Relaxed structures from a DFT study of S substituting for Al at the coincidence interface of RuAl(110) with Ta-terminated WC-type TaN(0001)

They can include metastable forms and reference structures, such as a clean host or a free molecule. Learned potentials proposed many of the starting structures, and made any amorphous part.

A periodic cell (Al71N60Ru72STa80), relaxed in r2SCAN with the first 64 atoms held:
284
Lattice="5.9655 8.4365 0 -11.931 8.4365 0 0.6049 -0.4314 24.0188" pbc="T T T"
Ru -0.198 3.877 0.05
Ru 2.674 3.873 0.046
Ru -9.371 7.977 0.029
Ru 2.785 8.096 0.05
Ru 5.657 8.091 0.046
Ru -6.388 12.195 0.029
Ru -3.021 3.96 0.136
Ru -6.536 7.944 0.085
Ru -0.039 8.178 0.136
Ru -3.553 12.163 0.085
Al -7.869 5.762 0.229
Al -4.887 9.981 0.229
Al 1.196 1.733 0.281
Al -4.742 5.963 0.293
Al 4.179 5.951 0.281
Al -1.648 6.105 0.28
Al -1.759 10.181 0.293
Al 1.334 10.323 0.28
Al -1.744 1.773 0.514
Al 1.239 5.992 0.514
Al -7.832 10.123 0.498
Al -4.849 14.341 0.498
N -7.121 5.087 20.329
N -4.138 9.305 20.329
N 0.288 2.91 20.411
N 2.993 4.179 20.408
N -2.124 4.574 20.388
N 0.577 5.854 20.417
N -4.454 6.329 20.361
N -9.497 6.762 20.38
N 3.271 7.128 20.411
N -1.829 7.568 20.38
N -6.803 8.029 20.374
N 5.976 8.397 20.408
N 0.858 8.792 20.388
N -9.223 9.69 20.395
N 3.56 10.072 20.417
N -1.472 10.547 20.361
N -6.514 10.981 20.38
N 1.154 11.786 20.38
N -3.82 12.247 20.374
N -6.24 13.908 20.395
Ta -5.48 4.962 21.841
Ta -7.744 6.663 21.811
Ta -5.074 7.925 21.828
Ta -2.498 9.18 21.841
Ta -4.761 10.881 21.811
Ta -2.091 12.143 21.828
Ta -0.699 1.495 21.908
Ta 2.005 2.802 21.868
Ta -3.192 3.158 21.86
Ta -0.463 4.375 21.855
Ta 2.284 5.713 21.908
Ta -2.798 6.119 21.855
Ta 4.987 7.02 21.868
Ta -0.21 7.376 21.86
Ta -10.173 8.265 21.854
Ta 2.52 8.593 21.855
Ta -7.499 9.578 21.879
Ta 0.185 10.337 21.855
Ta -7.19 12.484 21.854
Ta -4.517 13.796 21.879
Ru -2.602 7.623 24.012
Ru 0.381 11.841 24.012
Al -4.749 3.881 2.282
Al 1.218 3.881 2.348
Ru -6.289 5.931 2.276
Ru -3.246 5.974 2.308
Al -10.756 8.018 2.334
Al -4.785 8.023 2.259
Al -1.76 8.1 2.287
Ru -6.265 10.118 2.337
Ru -3.302 10.151 2.281
Ru -0.261 10.19 2.318
Al -7.772 12.236 2.334
Al -1.796 12.239 2.273
Ru -3.282 14.333 2.337
Ru -0.241 1.741 2.409
Al -1.718 3.863 2.386
Ru -0.287 5.99 2.374
Ru 2.746 5.96 2.402
Al -7.819 8.03 2.363
Al 1.274 8.083 2.38
Al 4.195 8.102 2.359
Ru -9.308 10.162 2.391
Ru 2.694 10.211 2.383
Al -4.834 12.249 2.363
Ru -6.323 14.384 2.392
Ru -3.284 3.86 4.434
Al -7.756 5.928 4.446
Al -4.791 5.939 4.401
Ru -9.264 8.046 4.437
Ru -6.258 8.04 4.412
Ru -3.292 8.047 4.398
Ru -0.273 8.066 4.432
Al -1.787 10.155 4.433
Ru -3.274 12.249 4.417
Ru -6.28 12.265 4.436
Ru -0.296 12.262 4.415
Al 1.193 1.745 4.541
Al -1.774 1.755 4.512
Ru 2.698 3.843 4.46
Ru -0.271 3.872 4.465
Al -1.789 5.965 4.469
Al 1.231 5.97 4.476
Al 4.179 5.966 4.533
Ru 2.699 8.092 4.48
Ru 5.68 8.071 4.463
Al -7.754 10.15 4.465
Al -4.77 10.15 4.452
Al 1.199 10.182 4.508
Al -4.77 14.369 4.464
Al -1.791 3.79 6.503
Ru -6.265 5.924 6.538
Al -7.755 8.044 6.492
Al -4.772 8.033 6.535
Al -1.789 8.114 6.453
Al -4.773 12.265 6.492
Al -1.79 12.251 6.53
Ru -0.289 1.768 6.635
Al -4.766 3.831 6.554
Al 1.197 3.868 6.576
Ru -3.267 5.935 6.583
Ru -0.309 5.972 6.601
Ru 2.681 5.976 6.598
Al -10.724 8.073 6.558
Al 1.191 8.071 6.606
Al 4.184 8.083 6.564
Ru -3.292 10.133 6.569
Ru -9.225 10.183 6.587
Ru -6.26 10.151 6.566
Ru -0.297 10.15 6.606
Ru 2.685 10.189 6.643
Al -7.741 12.293 6.555
Ru -6.238 14.401 6.583
Ru -3.279 14.369 6.566
S -1.788 5.935 8.339
Ru -6.317 8.045 8.63
Ru -9.192 8.06 8.632
Ru -3.334 12.24 8.625
Ru -6.205 12.268 8.631
Al 1.249 1.776 8.669
Ru 2.687 3.872 8.672
Ru -0.342 4.077 8.739
Al -7.781 5.896 8.67
Al -4.957 5.911 8.668
Al 4.252 5.972 8.655
Ru -3.228 7.827 8.704
Ru 2.723 8.121 8.722
Ru 5.665 8.118 8.671
Al -4.772 10.098 8.673
Al -1.859 10.071 8.66
Al -7.731 10.198 8.686
Ru -0.294 12.197 8.674
Al -4.751 14.42 8.688
Al -1.765 1.85 8.764
Ru -3.233 4.023 8.762
Al 1.355 6.011 8.771
Ru -0.384 7.876 8.754
Al 1.186 10.136 8.752
Al -4.853 8.013 10.516
Al -10.701 8.118 10.528
Al -1.865 12.204 10.51
Al -7.699 12.317 10.528
Al -7.757 8.059 10.744
Al 1.229 8.079 10.732
Al -4.756 12.267 10.74
Al -4.9 3.637 10.787
Al -1.778 3.887 10.821
Al 1.35 3.999 10.768
Al 4.316 8.232 10.768
Ru -0.069 1.9 10.894
Ru 2.962 6.079 10.924
Al -1.909 7.838 10.86
Ru -0.548 10.024 10.916
Ru -3.644 5.83 11.008
Ru -6.423 5.855 11.001
Ru -3.393 10.053 10.976
Ru -9.151 10.203 10.985
Ru -6.267 10.192 10.976
Ru 2.747 10.176 11.025
Ru -6.158 14.424 10.992
Ru -3.298 14.412 10.98
Ru -0.16 5.95 11.123
Ta -10.247 8.253 13.15
Ta -2.127 12.112 13.149
Ta -0.796 1.47 13.208
Ta 1.926 2.694 13.212
Ta -3.097 3.262 13.223
Ta -0.401 4.42 13.225
Ta -5.358 4.967 13.227
Ta 2.183 5.691 13.218
Ta -2.685 6.215 13.222
Ta -7.792 6.583 13.185
Ta 4.904 6.911 13.208
Ta -0.098 7.492 13.221
Ta -5.105 7.897 13.152
Ta 2.572 8.652 13.204
Ta -2.372 9.191 13.233
Ta -7.542 9.564 13.176
Ta 0.296 10.446 13.212
Ta -4.802 10.802 13.179
Ta -7.264 12.473 13.152
Ta -4.562 13.777 13.176
N -6.833 8.012 14.637
N -9.254 9.667 14.648
N -6.549 10.938 14.637
N -3.851 12.231 14.638
N -6.273 13.886 14.647
N -3.569 15.157 14.638
N 0.263 2.881 14.688
N -4.737 3.39 14.716
N 2.965 4.17 14.655
N -2.067 4.626 14.701
N -7.111 5.082 14.651
N 0.561 5.871 14.691
N -4.413 6.338 14.657
N 3.245 7.103 14.68
N -1.75 7.611 14.716
N 5.946 8.388 14.652
N 0.917 8.851 14.697
N -4.124 9.297 14.651
N 3.542 10.089 14.685
N -1.432 10.56 14.662
Ta -0.705 1.501 16.1
Ta 1.982 2.775 16.09
Ta -3.07 3.216 16.107
Ta -0.397 4.461 16.108
Ta -5.444 4.926 16.09
Ta 2.278 5.721 16.102
Ta -2.76 6.183 16.1
Ta -7.837 6.609 16.066
Ta 4.964 6.994 16.088
Ta -0.087 7.436 16.108
Ta -5.144 7.881 16.056
Ta -10.243 8.265 16.063
Ta 2.585 8.681 16.102
Ta -2.46 9.145 16.091
Ta -7.546 9.545 16.069
Ta 0.222 10.402 16.098
Ta -4.853 10.827 16.064
Ta -2.162 12.1 16.056
Ta -7.26 12.483 16.063
Ta -4.565 13.764 16.069
N 0.295 2.909 17.544
N 2.987 4.185 17.534
N -2.083 4.612 17.542
N -7.142 5.062 17.505
N 0.598 5.867 17.547
N -4.457 6.33 17.517
N 3.278 7.129 17.543
N -1.779 7.58 17.535
N -6.838 8.018 17.506
N 5.969 8.403 17.533
N 0.9 8.832 17.54
N -4.159 9.28 17.505
N -9.236 9.676 17.522
N 3.581 10.085 17.545
N -1.474 10.548 17.517
N -6.552 10.956 17.511
N 1.203 11.797 17.534
N -3.856 12.236 17.506
N -6.254 13.895 17.521
N -3.569 15.174 17.511
Ta -7.831 6.616 18.94
Ta -5.145 7.881 18.943
Ta -4.849 10.835 18.94
Ta -2.162 12.1 18.943
Ta -0.7 1.505 18.997
Ta 1.993 2.781 18.977
Ta -3.088 3.194 18.979
Ta -0.405 4.459 18.985
Ta -5.451 4.919 18.955
Ta 2.282 5.724 18.997
Ta -2.78 6.162 18.968
Ta 4.975 7 18.976
Ta -0.105 7.413 18.979
Ta -10.228 8.283 18.964
Ta 2.578 8.678 18.984
Ta -2.468 9.138 18.955
Ta -7.534 9.562 18.968
Ta 0.203 10.381 18.968
Ta -7.245 12.501 18.964
Ta -4.552 13.78 18.968

A periodic cell (Al71N60Ru72STa80), relaxed in r2SCAN with the first 64 atoms held:
284
Lattice="5.9655 8.4365 0 -11.931 8.4365 0 0.6049 -0.4314 24.0188" pbc="T T T"
Ru -0.198 3.877 0.05
Ru 2.674 3.873 0.046
Ru -9.371 7.977 0.029
Ru 2.785 8.096 0.05
Ru 5.657 8.091 0.046
Ru -6.388 12.195 0.029
Ru -3.021 3.96 0.136
Ru -6.536 7.944 0.085
Ru -0.039 8.178 0.136
Ru -3.553 12.163 0.085
Al -7.869 5.762 0.229
Al -4.887 9.981 0.229
Al 1.196 1.733 0.281
Al -4.742 5.963 0.293
Al 4.179 5.951 0.281
Al -1.648 6.105 0.28
Al -1.759 10.181 0.293
Al 1.334 10.323 0.28
Al -1.744 1.773 0.514
Al 1.239 5.992 0.514
Al -7.832 10.123 0.498
Al -4.849 14.341 0.498
N -7.121 5.087 20.329
N -4.138 9.305 20.329
N 0.288 2.91 20.411
N 2.993 4.179 20.408
N -2.124 4.574 20.388
N 0.577 5.854 20.417
N -4.454 6.329 20.361
N -9.497 6.762 20.38
N 3.271 7.128 20.411
N -1.829 7.568 20.38
N -6.803 8.029 20.374
N 5.976 8.397 20.408
N 0.858 8.792 20.388
N -9.223 9.69 20.395
N 3.56 10.072 20.417
N -1.472 10.547 20.361
N -6.514 10.981 20.38
N 1.154 11.786 20.38
N -3.82 12.247 20.374
N -6.24 13.908 20.395
Ta -5.48 4.962 21.841
Ta -7.744 6.663 21.811
Ta -5.074 7.925 21.828
Ta -2.498 9.18 21.841
Ta -4.761 10.881 21.811
Ta -2.091 12.143 21.828
Ta -0.699 1.495 21.908
Ta 2.005 2.802 21.868
Ta -3.192 3.158 21.86
Ta -0.463 4.375 21.855
Ta 2.284 5.713 21.908
Ta -2.798 6.119 21.855
Ta 4.987 7.02 21.868
Ta -0.21 7.376 21.86
Ta -10.173 8.265 21.854
Ta 2.52 8.593 21.855
Ta -7.499 9.578 21.879
Ta 0.185 10.337 21.855
Ta -7.19 12.484 21.854
Ta -4.517 13.796 21.879
Ru -2.602 7.623 24.012
Ru 0.381 11.841 24.012
Al -4.738 3.884 2.287
Ru -6.282 5.934 2.276
Ru -3.241 5.976 2.312
Al -10.754 8.017 2.336
Al -4.776 8.024 2.267
Al -1.747 8.103 2.284
Ru -6.264 10.116 2.336
Ru -3.298 10.15 2.281
Ru -0.258 10.196 2.317
Al -7.771 12.237 2.335
Al -1.798 12.242 2.263
Ru -3.283 14.334 2.333
Ru -0.241 1.739 2.41
Al -1.709 3.866 2.381
Al 1.213 3.882 2.356
Ru -0.282 5.994 2.38
Ru 2.741 5.961 2.409
Al -7.824 8.03 2.355
Al 1.265 8.085 2.394
Al 4.194 8.099 2.358
Ru -9.309 10.166 2.391
Ru 2.698 10.211 2.385
Al -4.833 12.247 2.366
Ru -6.325 14.382 2.391
Ru -3.25 3.865 4.437
Al -7.759 5.932 4.433
Al -4.767 5.947 4.417
Ru -9.26 8.048 4.439
Ru -6.264 8.031 4.402
Ru -3.258 8.05 4.399
Al -4.766 10.151 4.447
Al -1.78 10.165 4.435
Ru -6.279 12.261 4.441
Ru -3.269 12.251 4.414
Ru -0.297 12.282 4.401
Al 1.194 1.742 4.542
Al -1.771 1.751 4.514
Ru 2.694 3.846 4.46
Ru -0.281 3.862 4.479
Al -1.761 5.971 4.475
Al 1.215 5.974 4.505
Al 4.176 5.961 4.539
Ru -0.281 8.084 4.457
Ru 2.701 8.088 4.484
Ru 5.678 8.064 4.461
Al -7.753 10.151 4.463
Al 1.203 10.187 4.502
Al -4.77 14.367 4.459
Al -4.763 8.113 6.439
Al -4.764 3.763 6.462
Al -7.742 8.04 6.503
Al -4.764 12.262 6.49
Al -1.779 12.268 6.535
Ru -3.267 14.372 6.548
Ru -0.298 1.759 6.625
Al -1.783 3.864 6.608
Al 1.201 3.861 6.571
Ru -6.225 5.922 6.587
Ru -3.304 5.936 6.597
Ru -0.284 5.971 6.601
Ru 2.686 5.977 6.621
Al -1.786 8.047 6.557
Al -10.719 8.072 6.556
Al 1.196 8.086 6.605
Al 4.188 8.075 6.571
Ru -6.266 10.147 6.573
Ru -3.271 10.147 6.563
Ru -9.215 10.178 6.585
Ru -0.307 10.173 6.61
Ru 2.709 10.194 6.638
Al -7.741 12.294 6.556
Ru -6.233 14.397 6.583
S -4.77 5.951 8.351
Ru -6.245 7.889 8.637
Ru -9.177 8.07 8.638
Ru -3.328 12.25 8.629
Ru -6.197 12.262 8.63
Al 1.269 1.757 8.665
Ru -0.27 3.868 8.735
Ru 2.697 3.877 8.668
Al -7.873 5.911 8.691
Al -1.662 5.944 8.745
Al 4.25 5.975 8.662
Ru -3.337 7.884 8.684
Ru -0.321 8.086 8.746
Ru 2.714 8.111 8.726
Ru 5.679 8.108 8.67
Al -4.78 10.092 8.663
Al -1.856 10.14 8.652
Al -7.711 10.177 8.689
Al 1.194 10.196 8.745
Ru -0.232 12.39 8.69
Al -4.754 14.423 8.68
Al -1.785 1.808 8.766
Ru -3.358 4 8.758
Al 1.225 6.002 8.752
Al -10.694 8.107 10.533
Al -1.853 12.233 10.509
Al -7.703 12.32 10.524
Al -4.847 8.072 10.576
Al -1.782 3.892 10.748
Al -7.744 8.058 10.736
Al 1.224 8.091 10.741
Al -4.761 12.273 10.742
Al 1.345 3.998 10.77
Al -1.903 7.87 10.779
Al 4.317 8.221 10.765
Ru -0.048 1.869 10.913
Al -4.902 3.618 10.865
Ru -3.636 5.86 10.944
Ru 2.941 6.08 10.911
Ru -0.562 10.07 10.918
Ru -0.198 5.954 11.048
Ru -3.388 10.088 10.963
Ru -9.138 10.2 10.988
Ru -6.266 10.189 10.971
Ru 2.757 10.178 11.029
Ru -6.167 14.418 10.989
Ru -3.303 14.416 10.989
Ru -6.427 5.862 11.074
Ta -2.129 12.11 13.148
Ta -7.267 12.47 13.15
Ta -0.802 1.468 13.21
Ta 1.921 2.693 13.21
Ta -3.091 3.26 13.216
Ta -0.412 4.422 13.207
Ta -5.362 4.966 13.246
Ta 2.175 5.689 13.209
Ta -2.698 6.21 13.186
Ta -7.798 6.585 13.186
Ta 4.899 6.911 13.207
Ta -0.111 7.484 13.21
Ta -5.113 7.898 13.17
Ta -10.251 8.253 13.154
Ta 2.568 8.647 13.204
Ta -2.377 9.185 13.219
Ta -7.544 9.56 13.178
Ta 0.295 10.436 13.217
Ta -4.803 10.803 13.18
Ta -4.568 13.777 13.18
N -6.837 8.012 14.644
N -4.127 9.297 14.649
N -9.258 9.666 14.648
N -6.552 10.938 14.637
N -3.854 12.23 14.638
N -6.277 13.885 14.647
N -3.574 15.155 14.643
N 0.26 2.882 14.681
N -4.738 3.385 14.717
N 2.96 4.169 14.651
N -2.07 4.627 14.691
N -7.114 5.077 14.654
N 0.554 5.869 14.683
N -4.417 6.337 14.662
N 3.24 7.101 14.678
N -1.755 7.606 14.704
N 5.944 8.387 14.653
N 0.912 8.844 14.695
N 3.537 10.089 14.684
N -1.435 10.556 14.656
Ta -0.708 1.501 16.099
Ta 1.978 2.775 16.088
Ta -3.072 3.215 16.104
Ta -0.401 4.46 16.101
Ta -5.446 4.924 16.094
Ta 2.274 5.719 16.098
Ta -2.762 6.181 16.092
Ta -7.84 6.607 16.069
Ta 4.96 6.993 16.087
Ta -0.09 7.433 16.101
Ta -5.146 7.879 16.061
Ta -10.246 8.264 16.064
Ta 2.582 8.679 16.101
Ta -2.462 9.142 16.085
Ta -7.55 9.545 16.07
Ta 0.219 10.399 16.097
Ta -4.856 10.826 16.064
Ta -2.164 12.097 16.057
Ta -7.263 12.483 16.062
Ta -4.568 13.763 16.07
N 0.293 2.91 17.542
N 2.984 4.185 17.533
N -2.085 4.612 17.538
N -7.144 5.06 17.507
N 0.596 5.867 17.543
N -4.457 6.329 17.517
N 3.275 7.128 17.541
N -1.781 7.577 17.53
N -6.84 8.017 17.508
N 5.967 8.403 17.533
N 0.898 8.83 17.539
N -4.16 9.279 17.505
N -9.238 9.676 17.522
N 3.579 10.085 17.544
N -1.476 10.546 17.516
N -6.554 10.956 17.511
N 1.202 11.795 17.535
N -3.858 12.235 17.506
N -6.256 13.894 17.521
N -3.572 15.173 17.512
Ta -7.832 6.616 18.941
Ta -5.145 7.881 18.944
Ta -4.849 10.834 18.94
Ta -2.163 12.098 18.943
Ta -0.702 1.505 18.996
Ta 1.991 2.781 18.976
Ta -3.089 3.194 18.978
Ta -0.406 4.459 18.983
Ta -5.452 4.918 18.956
Ta 2.281 5.723 18.996
Ta -2.78 6.162 18.966
Ta 4.974 6.999 18.976
Ta -0.106 7.412 18.977
Ta -10.23 8.283 18.965
Ta 2.577 8.677 18.983
Ta -2.469 9.137 18.954
Ta -7.535 9.562 18.968
Ta 0.202 10.38 18.967
Ta -7.247 12.501 18.964
Ta -4.553 13.78 18.968

A periodic cell (Al71N60Ru72STa80), relaxed in r2SCAN with the first 64 atoms held:
284
Lattice="5.9655 8.4365 0 -11.931 8.4365 0 0.6049 -0.4314 24.0188" pbc="T T T"
Ru -0.198 3.877 0.05
Ru 2.674 3.873 0.046
Ru -9.371 7.977 0.029
Ru 2.785 8.096 0.05
Ru 5.657 8.091 0.046
Ru -6.388 12.195 0.029
Ru -3.021 3.96 0.136
Ru -6.536 7.944 0.085
Ru -0.039 8.178 0.136
Ru -3.553 12.163 0.085
Al -7.869 5.762 0.229
Al -4.887 9.981 0.229
Al 1.196 1.733 0.281
Al -4.742 5.963 0.293
Al 4.179 5.951 0.281
Al -1.648 6.105 0.28
Al -1.759 10.181 0.293
Al 1.334 10.323 0.28
Al -1.744 1.773 0.514
Al 1.239 5.992 0.514
Al -7.832 10.123 0.498
Al -4.849 14.341 0.498
N -7.121 5.087 20.329
N -4.138 9.305 20.329
N 0.288 2.91 20.411
N 2.993 4.179 20.408
N -2.124 4.574 20.388
N 0.577 5.854 20.417
N -4.454 6.329 20.361
N -9.497 6.762 20.38
N 3.271 7.128 20.411
N -1.829 7.568 20.38
N -6.803 8.029 20.374
N 5.976 8.397 20.408
N 0.858 8.792 20.388
N -9.223 9.69 20.395
N 3.56 10.072 20.417
N -1.472 10.547 20.361
N -6.514 10.981 20.38
N 1.154 11.786 20.38
N -3.82 12.247 20.374
N -6.24 13.908 20.395
Ta -5.48 4.962 21.841
Ta -7.744 6.663 21.811
Ta -5.074 7.925 21.828
Ta -2.498 9.18 21.841
Ta -4.761 10.881 21.811
Ta -2.091 12.143 21.828
Ta -0.699 1.495 21.908
Ta 2.005 2.802 21.868
Ta -3.192 3.158 21.86
Ta -0.463 4.375 21.855
Ta 2.284 5.713 21.908
Ta -2.798 6.119 21.855
Ta 4.987 7.02 21.868
Ta -0.21 7.376 21.86
Ta -10.173 8.265 21.854
Ta 2.52 8.593 21.855
Ta -7.499 9.578 21.879
Ta 0.185 10.337 21.855
Ta -7.19 12.484 21.854
Ta -4.517 13.796 21.879
Ru -2.602 7.623 24.012
Ru 0.381 11.841 24.012
Al -4.738 3.884 2.292
Ru -6.282 5.936 2.283
Ru -3.242 5.977 2.319
Al -10.755 8.021 2.333
Al -4.775 8.025 2.269
Al -1.757 8.103 2.291
Ru -6.263 10.12 2.336
Ru -3.298 10.154 2.283
Ru -0.26 10.195 2.318
Al -7.771 12.239 2.331
Al -1.791 12.244 2.269
Ru -3.279 14.338 2.336
Ru -0.244 1.742 2.408
Al -1.721 3.866 2.392
Al 1.21 3.883 2.357
Ru -0.289 5.993 2.384
Ru 2.74 5.962 2.408
Al -7.816 8.033 2.362
Al 1.263 8.084 2.392
Al 4.193 8.101 2.359
Ru -9.307 10.167 2.389
Ru 2.694 10.211 2.384
Al -4.833 12.251 2.361
Ru -6.324 14.385 2.39
Al -4.769 5.947 4.431
Ru -6.251 8.043 4.412
Ru -9.26 8.05 4.436
Ru -3.272 8.057 4.415
Al -4.766 10.156 4.447
Al -1.781 10.165 4.436
Ru -6.277 12.27 4.434
Ru -3.267 12.261 4.41
Ru -0.289 12.277 4.414
Al 1.198 1.748 4.531
Al -1.773 1.754 4.51
Ru 2.698 3.85 4.456
Ru -3.269 3.856 4.458
Ru -0.288 3.867 4.48
Al -7.748 5.938 4.45
Al -1.783 5.967 4.504
Al 1.215 5.972 4.505
Al 4.175 5.969 4.538
Ru -0.287 8.073 4.453
Ru 2.696 8.089 4.483
Ru 5.679 8.069 4.46
Al -7.751 10.155 4.463
Al 1.194 10.186 4.497
Al -4.768 14.374 4.462
Al -4.771 8.044 6.529
Al -7.75 8.052 6.492
Al -7.737 12.299 6.549
Al -4.766 12.272 6.487
Al -1.784 12.264 6.529
Ru -0.283 1.772 6.612
Al -4.765 3.834 6.561
Al -1.788 3.861 6.616
Al 1.212 3.861 6.558
Ru -6.265 5.932 6.558
Ru -3.293 5.931 6.591
Ru -0.271 5.958 6.615
Ru 2.688 5.982 6.621
Al -1.783 8.048 6.552
Al -10.722 8.082 6.555
Al 1.194 8.08 6.61
Al 4.183 8.087 6.569
Ru -9.217 10.186 6.585
Ru -6.257 10.161 6.563
Ru -3.285 10.153 6.551
Ru -0.298 10.162 6.595
Ru 2.685 10.198 6.617
Ru -6.233 14.406 6.582
Ru -3.275 14.381 6.564
Al -4.831 5.926 8.647
Ru -9.192 8.066 8.635
Ru -6.319 8.052 8.629
Al -1.857 10.151 8.642
Ru -6.205 12.282 8.626
Ru -3.333 12.272 8.622
Al -1.768 1.71 8.654
Al 1.258 1.765 8.666
Ru 2.69 3.891 8.663
Al -7.762 5.912 8.674
Al -1.795 6.003 8.656
Al 4.251 5.977 8.661
Ru -3.292 8.029 8.674
Ru 2.708 8.084 8.744
Ru 5.682 8.103 8.675
Al -4.785 10.135 8.675
Al -7.731 10.206 8.687
Ru -0.279 12.229 8.679
Al -4.744 14.425 8.689
Ru -0.3 3.895 8.792
Al 1.207 6 8.759
Ru -0.314 8.077 8.762
Al 1.211 10.158 8.754
Ru -3.211 3.853 8.897
Al -4.846 8.017 10.519
Al -10.698 8.118 10.536
Al -1.872 12.242 10.511
Al -7.694 12.322 10.523
S -1.647 3.765 10.637
Al -7.746 8.063 10.742
Al -4.764 12.284 10.737
Al -4.977 3.642 10.822
Al 1.443 4.025 10.79
Al -1.92 7.855 10.795
Al 1.211 8.083 10.755
Al 4.328 8.232 10.78
Ru -0.076 1.963 10.94
Ru 2.945 6.099 10.922
Ru -0.594 10.049 10.936
Ru -3.583 5.836 10.952
Ru -0.343 5.839 11.009
Ru -6.392 5.87 10.993
Ru -3.409 10.089 10.993
Ru -9.161 10.195 10.983
Ru -6.276 10.203 10.982
Ru 2.87 10.253 11.026
Ru -6.168 14.428 10.988
Ru -3.292 14.423 10.982
Ta -2.119 12.117 13.149
Ta -0.798 1.439 13.238
Ta 1.91 2.686 13.215
Ta -3.086 3.267 13.198
Ta -0.447 4.396 13.179
Ta -5.349 4.979 13.226
Ta 2.173 5.678 13.213
Ta -2.699 6.251 13.223
Ta -7.789 6.586 13.184
Ta 4.897 6.901 13.211
Ta -0.115 7.473 13.199
Ta -5.113 7.902 13.152
Ta -10.247 8.244 13.153
Ta 2.569 8.644 13.196
Ta -2.368 9.194 13.221
Ta -7.547 9.563 13.177
Ta 0.305 10.441 13.208
Ta -4.805 10.805 13.178
Ta -7.274 12.466 13.152
Ta -4.563 13.779 13.177
N -7.106 5.081 14.648
N -6.835 8.015 14.639
N -4.125 9.301 14.648
N -6.553 10.939 14.638
N -3.85 12.231 14.636
N -6.276 13.882 14.649
N -3.568 15.155 14.64
N 0.255 2.876 14.681
N -4.726 3.389 14.703
N 2.955 4.164 14.652
N -2.07 4.631 14.691
N 0.543 5.857 14.672
N -4.416 6.342 14.663
N 3.236 7.097 14.675
N -1.751 7.613 14.709
N 5.946 8.377 14.663
N 0.914 8.841 14.684
N -9.258 9.665 14.65
N 3.539 10.085 14.684
N -1.428 10.559 14.654
Ta -0.709 1.498 16.105
Ta 1.977 2.772 16.089
Ta -3.07 3.214 16.099
Ta -0.402 4.459 16.096
Ta -5.442 4.926 16.087
Ta 2.271 5.716 16.096
Ta -2.761 6.184 16.097
Ta -7.836 6.608 16.065
Ta 4.96 6.989 16.089
Ta -0.088 7.432 16.095
Ta -5.144 7.882 16.057
Ta -10.243 8.262 16.066
Ta 2.581 8.676 16.097
Ta -2.459 9.146 16.086
Ta -7.549 9.545 16.07
Ta 0.224 10.399 16.092
Ta -4.854 10.827 16.064
Ta -2.159 12.099 16.054
Ta -7.263 12.481 16.063
Ta -4.566 13.761 16.069
N 0.292 2.91 17.541
N 2.983 4.184 17.533
N -2.084 4.611 17.536
N -7.141 5.061 17.504
N 0.595 5.865 17.54
N -4.457 6.33 17.516
N 3.274 7.126 17.54
N -1.778 7.579 17.53
N -6.839 8.017 17.506
N 5.967 8.401 17.535
N 0.898 8.829 17.535
N -4.158 9.28 17.503
N -9.238 9.675 17.522
N 3.577 10.084 17.543
N -1.473 10.548 17.514
N -6.553 10.955 17.511
N 1.204 11.796 17.53
N -3.855 12.235 17.505
N -6.255 13.893 17.522
N -3.57 15.172 17.511
Ta -7.831 6.616 18.94
Ta -5.145 7.881 18.943
Ta -4.849 10.834 18.939
Ta -2.162 12.099 18.942
Ta -0.702 1.504 18.997
Ta 1.991 2.781 18.976
Ta -3.089 3.193 18.977
Ta -0.406 4.459 18.982
Ta -5.451 4.919 18.954
Ta 2.28 5.723 18.995
Ta -2.779 6.162 18.966
Ta 4.974 6.998 18.976
Ta -0.106 7.412 18.976
Ta -10.229 8.282 18.965
Ta 2.577 8.677 18.982
Ta -2.468 9.137 18.953
Ta -7.535 9.562 18.968
Ta 0.203 10.38 18.965
Ta -7.247 12.501 18.964
Ta -4.552 13.779 18.968
